Monoclinic Ag2Al2STeSe2 from first principles

This crystal was derived from Ag2Al2STe3 (C2; itself a constructed crystal) by replacing 66.7% of the Te by Se in an ordered pattern.

How was it computed?
Our DFT code relaxed the cell in HSE06, with our DFT code's soft PAW datasets, plane waves to 420 eV, Gaussian smearing of 0.02 eV, and energies, forces and stresses corrected to twice the k-points along each axis by r2SCAN's change. A copy was also relaxed with r2SCAN (our DFT code) and the machine-learned potential PET-OMAD-S.

Computing times, on virtual CPUs of a shared Intel Xeon server
Method | k-points | One run
HSE06 (our DFT code) | 3×3×3 | 3 min on 1 CPU
r2SCAN (our DFT code) | 5×5×5 | 3.3 min on 1 CPU
TASK (GPAW) | 5×5×5 | not given
DD-r2SCANH (VASP) | 3×3×3 | not given
PET-OMAD-S | n/a | under 1 s on 1 CPU
One run is the wall time to compute the 8-atom cell from scratch, at fixed geometry with those k-points, plus any analysis of its bands, orbitals and charges, which differs between methods. One run of DD-r2SCANH (VASP) leaves out the run for its permittivity. Semilocal runs correct the energies, forces and stresses of HSE06 (our DFT code) for a coarse k-mesh, and a single run's time leaves them out.

Spin-orbit coupling is left out of the properties listed below, though the crystal holds Te. The formation energy's elemental references include the S8 molecule. The HSE06 k-mesh is coarse, which can put its gap about 0.05 eV off.

Where are the atoms?
Monoclinic, C2 (No. 5), with a = 12.425 Å, b = 6.017 Å, c = 6.073 Å, β = 117.0°
Al 4c (0.1270, 0.462, 0.393)
S 2b (0, 0.269, 1/2)
Ag 4c (0.1251, 0.000, 0.852)
Te 2a (0, 0.698, 0)
Se 4c (0.2492, 0.218, 0.287)

What is known of its stability?
At 0 K, HSE06 finds no imaginary vibration at the zone centre. Its HSE06 energy of mixing from Ag2Al2STe3 and Ag2Al2SSe3 in the C2 structure is +6 meV/atom.

What does the calculation predict?
Property | HSE06 | r2SCAN | PET-OMAD-S
Band gap (eV) | 2.32 | 1.83 | n/a
Formation energy (eV/atom) | −0.720 | −0.698 | −0.531
Volume per atom (Å³) | 25.28 | 25.11 | 24.48
Bulk modulus (GPa) | n/a | n/a | 57

In HSE06 the gap is direct. LDA in the program GPAW disagrees on the band gap, giving 1.07 eV. PBEsol in our DFT code disagrees on the band gap, giving 1.15 eV.